Relaxed structures: Fm-3m RbH(110) on P3221 SiO2(10-11)

4 cells of RbH(110) on 3 of SiO2(10-11), with [1-1-2] along [2-1-1-3]; the film is strained by +0.1% and −0.6% in the plane and +0.1% along its normal. The learned potential PET-MAD placed the film on the substrate, for up to three pairs of terminations. DFT then relaxed up to 6 Å on each side of the interface, with the rest of the substrate held and the rest of the film rigid, and the same atoms of each slab alone.

The interface (36 H, 108 O, 36 Rb and 54 Si atoms), relaxed in r2SCAN+rVV10:
234
Lattice="2.437 6.8404 0 -12.185 6.8404 0 0 0 50.4" pbc="T T F"
O -8.968 6.982 6.666
O -4.094 6.982 6.666
O 0.78 6.982 6.666
O -6.568 5.485 6.812
O -1.694 5.485 6.812
O -9.005 12.325 6.812
Si -7.606 6.693 7.276
Si -2.732 6.693 7.276
Si 2.142 6.693 7.276
O -3.172 3.316 7.398
O -10.483 10.157 7.398
O -5.609 10.157 7.398
Si -6.869 4.304 7.856
Si -1.995 4.304 7.856
Si -9.306 11.144 7.856
O -11.675 7.887 8.01
O -6.801 7.887 8.01
O -1.927 7.887 8.01
Si -4.204 2.579 8.403
Si 0.67 2.579 8.403
O -5.615 3.442 8.42
O -0.741 3.442 8.42
Si -6.641 9.419 8.403
O -8.052 10.282 8.42
O -7.765 5.482 8.854
O -2.891 5.482 8.854
O -10.202 12.323 8.854
O -3.419 2.608 9.852
O -10.73 9.449 9.852
O -5.856 9.449 9.852
Si -8.576 5.924 10.245
Si -3.702 5.924 10.245
Si 1.172 5.924 10.245
O -8.772 7.538 10.223
O -3.898 7.538 10.223
O 0.976 7.538 10.223
O -5.158 5.261 10.446
O -0.284 5.261 10.446
O -7.595 12.101 10.446
Si -2.355 1.904 10.863
Si -9.666 8.745 10.863
Si -4.792 8.745 10.863
O -1.33 3.045 11.441
O -7.618 5.372 11.421
O -2.744 5.372 11.421
O -8.641 9.886 11.441
O -3.767 9.886 11.441
O -10.055 12.213 11.421
Si -6.179 4.657 11.568
Si -1.305 4.657 11.568
Si -8.616 11.497 11.568
O -10.51 8.105 12.078
O -5.636 8.105 12.078
O -0.762 8.105 12.078
O -5.636 5.041 13.037
O -0.762 5.041 13.037
O -8.073 11.881 13.037
Si -11.053 8.488 13.546
Si -6.179 8.488 13.546
Si -1.305 8.488 13.546
O -0.345 1.033 13.741
O -3.767 3.26 13.673
O 1.107 3.26 13.673
O -7.656 7.874 13.741
O -2.782 7.874 13.741
O -6.204 10.1 13.673
Si -4.701 4.455 14.218
Si 0.173 4.455 14.218
Si -7.138 11.295 14.218
O -10.093 7.877 14.695
O -5.219 7.877 14.695
O -0.345 7.877 14.695
O -8.641 5.65 14.763
O -3.767 5.65 14.763
O 1.107 5.65 14.763
Si -8.616 7.262 14.89
Si -3.742 7.262 14.89
Si 1.132 7.262 14.89
O -5.636 3.869 15.4
O -0.762 3.869 15.4
O -8.073 10.709 15.4
O -0.762 0.805 16.358
O -8.073 7.645 16.358
O -3.199 7.645 16.358
Si -6.179 4.253 16.868
Si -1.305 4.253 16.868
Si -8.616 11.093 16.868
O -6.204 5.864 16.995
O -1.33 5.864 16.995
O -8.641 12.705 16.995
O -2.782 3.638 17.063
O -10.093 10.478 17.063
O -5.219 10.478 17.063
Si -12.012 7.059 17.54
Si -7.138 7.059 17.54
Si -2.264 7.059 17.54
O -5.219 3.641 18.016
O -0.345 3.641 18.016
O -7.656 10.481 18.016
O -11.078 8.255 18.085
O -6.204 8.255 18.085
O -1.33 8.255 18.085
Si -3.742 3.026 18.211
Si -11.053 9.866 18.211
Si -6.179 9.866 18.211
O -8.073 6.474 18.721
O -3.199 6.474 18.721
O 1.675 6.474 18.721
O -3.199 3.41 19.68
O -10.51 10.25 19.68
O -5.636 10.25 19.68
Si 1.098 6.702 20.223
Si -8.579 6.79 20.223
Si -3.716 6.837 20.186
O -5.178 6.159 20.258
O -8.694 8.397 20.298
O -0.277 5.861 20.365
O -3.768 8.452 20.383
O -1.656 1.425 20.513
O -9.991 6.063 20.489
Si -9.636 9.571 20.856
Si -4.696 9.689 20.868
Si -2.51 2.712 20.973
O -2.727 6.178 21.278
O 2.166 6.194 21.326
O -7.539 6.295 21.367
O -6.221 4.043 21.491
Si -1.311 5.436 21.538
Si -6.061 5.665 21.514
O -8.693 10.724 21.456
O -1.508 3.829 21.565
Si -8.59 12.332 21.599
O -10.638 8.898 21.942
O -5.702 9.077 21.976
O -3.637 2.313 22.079
O -5.268 6.246 22.807
O -0.756 5.878 22.98
O -8.074 12.607 23.095
Si -11.207 9.3 23.396
Si -6.311 9.271 23.446
O 1.091 4.059 23.52
O -3.062 7.893 23.524
O -7.833 8.715 23.515
O -0.529 1.911 23.615
Si -1.809 8.948 23.566
Si -4.436 7.094 23.913
O -6.199 10.817 23.869
Si 0.126 5.21 24.2
O -4.741 3.496 24.261
O -5.433 8.295 24.447
Si -7.245 12.01 24.374
O -0.62 8.365 24.526
O -10.266 8.601 24.548
O 1.157 6.429 24.65
Si -1.47 1.184 24.711
O -8.665 6.45 24.73
Si -8.739 8.06 24.684
O -4.105 6.028 25.077
O -0.641 4.657 25.437
Si -4.3 4.437 25.563
O -8.025 11.519 25.635
H -2.924 4.012 25.912
H -8.244 8.52 26.011
H -1.108 1.636 26.079
O -5.236 4.366 26.83
Rb -1.849 6.559 26.807
Rb -5.067 9.863 26.827
Rb -10.453 10.675 26.766
Rb -9.392 6.26 27.565
H -8.996 12.013 28.708
Rb -3.326 3.205 28.825
Rb 1.543 7.049 28.814
H -3.332 8.036 28.874
H -0.796 4.967 29.02
Rb -5.626 6.097 29.048
H -10.452 8.4 28.999
H -5.601 11.318 29.258
Rb -8.093 9.802 29.616
H -2.047 1.404 31.046
Rb 0.489 3.163 31.096
H -4.353 4.584 31.112
H -6.78 7.831 31.144
Rb -9.507 6.253 31.217
Rb -1.949 6.38 31.221
Rb -4.341 9.659 31.233
H -9.257 11.342 31.645
Rb -3.173 2.865 33.355
H -8.047 4.576 33.355
H -0.736 4.576 33.355
Rb -5.61 6.286 33.355
Rb 1.701 6.286 33.355
H -10.484 7.996 33.355
H -3.173 7.996 33.355
Rb -8.047 9.706 33.355
H -1.954 1.155 35.465
Rb 0.483 2.865 35.465
H -4.391 4.576 35.465
Rb -9.265 6.286 35.465
Rb -1.954 6.286 35.465
H -6.828 7.996 35.465
Rb -4.391 9.706 35.465
H -9.265 11.416 35.465
Rb -3.173 2.865 37.574
H -8.047 4.576 37.574
H -0.736 4.576 37.574
Rb -5.61 6.286 37.574
Rb 1.701 6.286 37.574
H -10.484 7.996 37.574
H -3.173 7.996 37.574
Rb -8.047 9.706 37.574
H -1.96 1.151 39.62
H -4.397 4.571 39.62
H -6.834 7.991 39.62
H -9.271 11.411 39.62
Rb 0.468 2.865 39.691
Rb -9.28 6.285 39.691
Rb -1.969 6.285 39.691
Rb -4.406 9.705 39.691
Rb -3.164 2.872 41.773
Rb -5.602 6.292 41.773
Rb 1.71 6.292 41.773
Rb -8.039 9.713 41.773
H -8.049 4.575 41.888
H -0.738 4.575 41.888
H -10.486 7.995 41.888
H -3.175 7.995 41.888
H -1.955 1.161 43.698
H -4.392 4.581 43.698
H -6.829 8.001 43.698
H -9.266 11.421 43.698
Rb 0.484 2.865 43.871
Rb -9.264 6.285 43.871
Rb -1.953 6.285 43.871
Rb -4.39 9.706 43.871

The strained slab of Fm-3m RbH(110) alone (36 H and 36 Rb atoms), relaxed in r2SCAN+rVV10:
72
Lattice="2.437 6.8404 0 -12.185 6.8404 0 0 0 30.24" pbc="T T F"
Rb 0.686 2.706 6.739
Rb -9.061 6.138 6.745
Rb -1.767 6.115 6.735
Rb -4.187 9.546 6.739
H -1.77 1.015 6.889
H -4.2 4.423 6.904
H -6.621 7.862 6.905
H -9.071 11.267 6.899
H -7.851 4.423 8.698
H -0.539 4.412 8.7
H -10.286 7.836 8.702
H -2.969 7.829 8.706
Rb -2.978 2.713 8.814
Rb -5.415 6.137 8.821
Rb 1.885 6.14 8.811
Rb -7.853 9.563 8.818
Rb 0.673 2.711 10.892
Rb -9.078 6.13 10.887
Rb -1.749 6.136 10.888
Rb -4.196 9.552 10.882
H -1.758 1 10.966
H -4.197 4.419 10.961
H -6.637 7.838 10.959
H -9.073 11.257 10.966
Rb -2.978 2.71 12.989
H -7.852 4.42 12.989
H -0.541 4.42 12.989
Rb -5.415 6.13 12.989
Rb 1.896 6.13 12.989
H -10.289 7.841 12.989
H -2.978 7.841 12.989
Rb -7.852 9.551 12.989
H -1.76 1 15.099
Rb 0.677 2.71 15.099
H -4.197 4.42 15.099
Rb -9.071 6.13 15.099
Rb -1.76 6.13 15.099
H -6.634 7.841 15.099
Rb -4.197 9.551 15.099
H -9.071 11.261 15.099
Rb -2.978 2.71 17.208
H -7.852 4.42 17.208
H -0.541 4.42 17.208
Rb -5.415 6.13 17.208
Rb 1.896 6.13 17.208
H -10.289 7.841 17.208
H -2.978 7.841 17.208
Rb -7.852 9.551 17.208
H -1.766 0.996 19.254
Rb 0.662 2.709 19.325
H -4.203 4.416 19.254
Rb -9.086 6.13 19.325
Rb -1.775 6.13 19.325
H -6.64 7.836 19.254
Rb -4.212 9.55 19.325
H -9.077 11.256 19.254
Rb -2.97 2.717 21.407
Rb -5.407 6.137 21.407
Rb 1.904 6.137 21.407
Rb -7.844 9.557 21.407
H -7.855 4.42 21.522
H -0.544 4.42 21.522
H -10.292 7.84 21.522
H -2.981 7.84 21.522
H -1.761 1.005 23.332
H -4.198 4.426 23.332
H -6.635 7.846 23.332
H -9.072 11.266 23.332
Rb 0.679 2.71 23.505
Rb -9.069 6.13 23.505
Rb -1.758 6.13 23.505
Rb -4.195 9.55 23.505

The interface (36 H, 108 O, 36 Rb and 54 Si atoms), relaxed in r2SCAN+rVV10:
234
Lattice="2.437 6.8404 0 -12.185 6.8404 0 0 0 51.84" pbc="T T F"
O -0.618 2.595 6.539
O -7.929 9.435 6.539
O -3.055 9.435 6.539
Si -1.241 3.105 7.832
Si -8.552 9.945 7.832
Si -3.678 9.945 7.832
O -6.097 4.836 8.031
O -1.223 4.836 8.031
O -8.534 11.677 8.031
O -2.802 2.795 8.219
O -10.113 9.635 8.219
O -5.239 9.635 8.219
Si -6.719 5.871 8.994
Si -1.845 5.871 8.994
Si -9.156 12.712 8.994
O -11.034 7.322 9.09
O -6.16 7.322 9.09
O -1.286 7.322 9.09
O -0.416 2.668 9.227
O -7.727 9.509 9.227
O -2.853 9.509 9.227
Si -3.779 2.146 9.281
Si -11.091 8.986 9.281
Si -6.216 8.986 9.281
O -8.015 5.514 9.836
O -3.141 5.514 9.836
O 1.733 5.514 9.836
O -3.243 2.411 10.788
O -10.554 9.251 10.788
O -5.68 9.251 10.788
Si -8.625 5.906 11.31
Si -3.751 5.906 11.31
Si 1.123 5.906 11.31
O -5.261 5.304 11.405
O -0.387 5.304 11.405
O -8.641 7.499 11.414
O -3.767 7.499 11.414
O 1.107 7.499 11.414
O -7.698 12.145 11.405
Si -2.279 1.862 11.94
Si -9.59 8.702 11.94
Si -4.716 8.702 11.94
O -7.673 5.252 12.426
O -2.799 5.252 12.426
O -10.11 12.092 12.426
O -1.33 3.045 12.485
O -8.641 9.886 12.485
O -3.767 9.886 12.485
Si -6.179 4.657 12.611
Si -1.305 4.657 12.611
Si -8.616 11.497 12.611
O -10.51 8.105 13.121
O -5.636 8.105 13.121
O -0.762 8.105 13.121
O -5.636 5.041 14.08
O -0.762 5.041 14.08
O -8.073 11.881 14.08
Si -11.053 8.488 14.59
Si -6.179 8.488 14.59
Si -1.305 8.488 14.59
O -3.767 3.26 14.716
O 1.107 3.26 14.716
O -6.204 10.1 14.716
O -0.345 1.033 14.785
O -7.656 7.874 14.785
O -2.782 7.874 14.785
Si -4.701 4.455 15.261
Si 0.173 4.455 15.261
Si -7.138 11.295 15.261
O -10.093 7.877 15.738
O -5.219 7.877 15.738
O -0.345 7.877 15.738
O -8.641 5.65 15.806
O -3.767 5.65 15.806
O 1.107 5.65 15.806
Si -8.616 7.262 15.933
Si -3.742 7.262 15.933
Si 1.132 7.262 15.933
O -5.636 3.869 16.443
O -0.762 3.869 16.443
O -8.073 10.709 16.443
O -0.762 0.805 17.401
O -8.073 7.645 17.401
O -3.199 7.645 17.401
Si -6.179 4.253 17.911
Si -1.305 4.253 17.911
Si -8.616 11.093 17.911
O -6.204 5.864 18.038
O -1.33 5.864 18.038
O -8.641 12.705 18.038
O -2.782 3.638 18.106
O -10.093 10.478 18.106
O -5.219 10.478 18.106
Si -12.012 7.059 18.583
Si -7.138 7.059 18.583
Si -2.264 7.059 18.583
O -5.219 3.641 19.059
O -0.345 3.641 19.059
O -11.078 8.255 19.128
O -6.204 8.255 19.128
O -1.33 8.255 19.128
O -7.656 10.481 19.059
Si -3.742 3.026 19.255
Si -11.053 9.866 19.255
Si -6.179 9.866 19.255
O -8.073 6.474 19.765
O -3.199 6.474 19.765
O 1.675 6.474 19.765
O -3.199 3.41 20.723
O -10.51 10.25 20.723
O -5.636 10.25 20.723
O -5.369 6.402 21.239
Si -8.712 6.909 21.168
Si -3.824 6.901 21.173
Si 1.126 6.92 21.227
O -1.287 1.688 21.306
O -10.137 6.216 21.274
O -0.41 6.409 21.428
O -8.662 8.486 21.387
O -3.743 8.487 21.372
Si -2.213 2.871 21.896
Si -4.67 9.709 21.895
Si -9.621 9.697 21.951
O -6.142 4.112 22.222
O -1.263 4.114 22.269
O 2.105 6.304 22.354
O -8.64 10.894 22.399
Si -6.151 5.678 22.458
O -2.982 6.195 22.482
O -7.763 6.277 22.519
Si -8.628 12.493 22.508
Si -1.224 5.672 22.62
O -3.1 2.374 23.129
O -10.526 9.106 23.119
O -5.534 9.257 23.158
O -10.195 6.081 23.811
O -5.359 6.061 23.785
Si -3.77 5.99 24.148
O -0.914 6.094 24.082
Si -8.643 6.083 24.202
O 1.097 4.454 24.452
O -3.255 4.553 24.525
O -8.032 4.653 24.531
Si -3.515 2.933 24.616
Si -11.028 9.693 24.593
Si -5.912 9.876 24.636
O -2.661 9.6 24.802
O -7.477 9.707 24.873
O -0.252 2.219 24.957
O -3.417 7.197 25.042
O -8.203 7.258 25.124
Si 0.12 5.506 25.437
O 1.128 6.816 25.427
O -9.919 9.199 25.659
O -5.011 9.183 25.746
O -2.683 2.244 25.765
Si -3.45 8.635 25.881
Si -8.369 8.772 25.91
Si -1.236 1.464 26.066
O -2.953 8.446 27.32
O -7.943 8.772 27.39
O -0.88 1.552 27.584
H -9.137 12.533 27.645
H -9.468 13.21 27.653
H -4.924 4.866 28.127
Rb -2.379 5.933 28.234
Rb 1.072 3.18 28.415
Rb -8.714 6.376 28.612
Rb -5.292 9.03 28.782
Rb -3.568 2.515 29.153
H -7.135 7.571 30.11
H -0.554 4.774 30.181
H -10.525 8.127 30.437
Rb 1.617 6.772 30.463
H -3.22 7.779 30.514
H -5.783 11.237 30.582
Rb -5.488 5.79 30.791
Rb -8.145 9.74 30.96
H -9.436 11.693 32.512
H -1.972 1.237 32.616
Rb -9.143 6.424 32.601
Rb 0.327 3.037 32.655
Rb -1.94 6.332 32.671
Rb -4.365 9.619 32.729
H -4.37 4.565 32.901
H -6.839 8.143 32.995
Rb -3.178 2.954 34.821
H -8.052 4.664 34.821
H -0.741 4.664 34.821
Rb -5.615 6.374 34.821
Rb 1.696 6.374 34.821
H -10.489 8.084 34.821
H -3.178 8.084 34.821
Rb -8.052 9.794 34.821
H -1.959 1.244 36.93
Rb 0.478 2.954 36.93
H -4.396 4.664 36.93
Rb -9.271 6.374 36.93
Rb -1.959 6.374 36.93
H -6.833 8.084 36.93
Rb -4.396 9.794 36.93
H -9.271 11.504 36.93
Rb -3.178 2.954 39.04
H -8.052 4.664 39.04
H -0.741 4.664 39.04
Rb -5.615 6.374 39.04
Rb 1.696 6.374 39.04
H -10.489 8.084 39.04
H -3.178 8.084 39.04
Rb -8.052 9.794 39.04
H -1.965 1.239 41.086
H -4.402 4.659 41.086
H -6.839 8.079 41.086
H -9.276 11.499 41.086
Rb 0.463 2.953 41.157
Rb -9.286 6.373 41.157
Rb -1.974 6.373 41.157
Rb -4.412 9.793 41.157
Rb -3.17 2.96 43.239
Rb -5.607 6.381 43.239
Rb 1.704 6.381 43.239
Rb -8.044 9.801 43.239
H -8.054 4.663 43.353
H -0.743 4.663 43.353
H -10.491 8.083 43.353
H -3.18 8.083 43.353
H -1.96 1.249 45.164
H -4.397 4.669 45.164
H -6.834 8.089 45.164
H -9.271 11.509 45.164
Rb 0.479 2.953 45.336
Rb -9.269 6.374 45.336
Rb -1.958 6.374 45.336
Rb -4.395 9.794 45.336

The slab of P3221 SiO2(10-11) alone (108 O and 54 Si atoms), relaxed in r2SCAN+rVV10:
162
Lattice="2.437 6.8404 0 -12.185 6.8404 0 0 0 34.56" pbc="T T F"
O -0.618 2.595 6.835
O -7.929 9.435 6.835
O -3.055 9.435 6.835
Si -1.241 3.105 8.128
Si -8.552 9.945 8.128
Si -3.678 9.945 8.128
O -6.097 4.836 8.327
O -1.223 4.836 8.327
O -8.534 11.677 8.327
O -2.802 2.795 8.515
O -10.113 9.635 8.515
O -5.239 9.635 8.515
Si -6.719 5.871 9.29
Si -1.845 5.871 9.29
Si -9.156 12.712 9.29
O -11.034 7.322 9.386
O -6.16 7.322 9.386
O -1.286 7.322 9.386
O -0.416 2.668 9.524
O -7.727 9.509 9.524
O -2.853 9.509 9.524
Si -3.779 2.146 9.577
Si -11.091 8.986 9.577
Si -6.216 8.986 9.577
O -8.015 5.514 10.132
O -3.141 5.514 10.132
O 1.733 5.514 10.132
O -3.243 2.411 11.084
O -10.554 9.251 11.084
O -5.68 9.251 11.084
Si -8.625 5.906 11.607
Si -3.751 5.906 11.607
Si 1.123 5.906 11.607
O -5.261 5.304 11.702
O -0.387 5.304 11.702
O -8.641 7.499 11.71
O -3.767 7.499 11.71
O 1.107 7.499 11.71
O -7.698 12.145 11.702
Si -2.279 1.862 12.236
Si -9.59 8.702 12.236
Si -4.716 8.702 12.236
O -7.673 5.252 12.722
O -2.799 5.252 12.722
O -10.11 12.092 12.722
O -1.33 3.045 12.781
O -8.641 9.886 12.781
O -3.767 9.886 12.781
Si -6.179 4.657 12.908
Si -1.305 4.657 12.908
Si -8.616 11.497 12.908
O -10.51 8.105 13.418
O -5.636 8.105 13.418
O -0.762 8.105 13.418
O -5.636 5.041 14.376
O -0.762 5.041 14.376
O -8.073 11.881 14.376
Si -11.053 8.488 14.886
Si -6.179 8.488 14.886
Si -1.305 8.488 14.886
O -3.767 3.26 15.013
O 1.107 3.26 15.013
O -6.204 10.1 15.013
O -0.345 1.033 15.081
O -7.656 7.874 15.081
O -2.782 7.874 15.081
Si -4.701 4.455 15.557
Si 0.173 4.455 15.557
Si -7.138 11.295 15.557
O -10.093 7.877 16.034
O -5.219 7.877 16.034
O -0.345 7.877 16.034
O -8.641 5.65 16.102
O -3.767 5.65 16.102
O 1.107 5.65 16.102
Si -8.616 7.262 16.229
Si -3.742 7.262 16.229
Si 1.132 7.262 16.229
O -5.636 3.869 16.739
O -0.762 3.869 16.739
O -8.073 10.709 16.739
O -0.762 0.805 17.697
O -8.073 7.645 17.697
O -3.199 7.645 17.697
Si -6.179 4.253 18.207
Si -1.305 4.253 18.207
Si -8.616 11.093 18.207
O -6.204 5.864 18.334
O -1.33 5.864 18.334
O -8.641 12.705 18.334
O -2.782 3.638 18.402
O -10.093 10.478 18.402
O -5.219 10.478 18.402
Si -12.012 7.059 18.879
Si -7.138 7.059 18.879
Si -2.264 7.059 18.879
O -5.219 3.641 19.356
O -0.345 3.641 19.356
O -11.078 8.255 19.424
O -6.204 8.255 19.424
O -1.33 8.255 19.424
O -7.656 10.481 19.356
Si -3.742 3.026 19.551
Si -11.053 9.866 19.551
Si -6.179 9.866 19.551
O -8.073 6.474 20.061
O -3.199 6.474 20.061
O 1.675 6.474 20.061
O -3.199 3.41 21.019
O -10.51 10.25 21.019
O -5.636 10.25 21.019
Si -8.682 6.89 21.49
Si -3.81 6.887 21.49
Si 1.063 6.886 21.489
O -1.359 1.638 21.598
O -10.202 6.345 21.646
O -5.327 6.335 21.643
O -0.454 6.333 21.638
O -8.662 8.483 21.596
O -3.795 8.48 21.6
Si -2.278 2.823 22.227
Si -9.584 9.666 22.225
Si -4.716 9.664 22.229
O -1.291 4.049 22.648
O -8.599 10.894 22.645
O -6.168 4.051 22.652
O -2.926 6.149 22.691
O 1.945 6.147 22.693
O -7.801 6.151 22.691
Si -6.25 5.636 22.758
Si -1.375 5.634 22.756
Si -8.686 12.479 22.759
O -3.162 2.342 23.435
O -10.465 9.182 23.434
O -5.599 9.182 23.438
O -0.429 1.674 24.239
O -10.49 6.042 24.232
O -5.614 6.044 24.229
O -0.734 6.04 24.224
O -2.872 8.516 24.247
O -7.743 8.511 24.25
Si -3.972 2.463 24.935
Si -11.28 9.301 24.931
Si -6.409 9.302 24.938
O -3.823 4.16 24.988
O 1.059 4.156 24.985
Si -9.172 5.62 25.001
Si -4.295 5.622 24.996
Si 0.59 5.62 24.985
O -6.265 10.998 24.989
Si -1.196 1.503 25.676
Si -8.509 8.341 25.687
Si -3.635 8.347 25.685
O -2.742 1.813 25.808
O -10.056 8.647 25.81
O -5.179 8.662 25.818
O -8.466 6.661 25.93
O -3.596 6.667 25.926
O 1.288 6.664 25.917
O -0.133 2.426 26.424
O -7.448 9.265 26.436
O -2.567 9.264 26.432
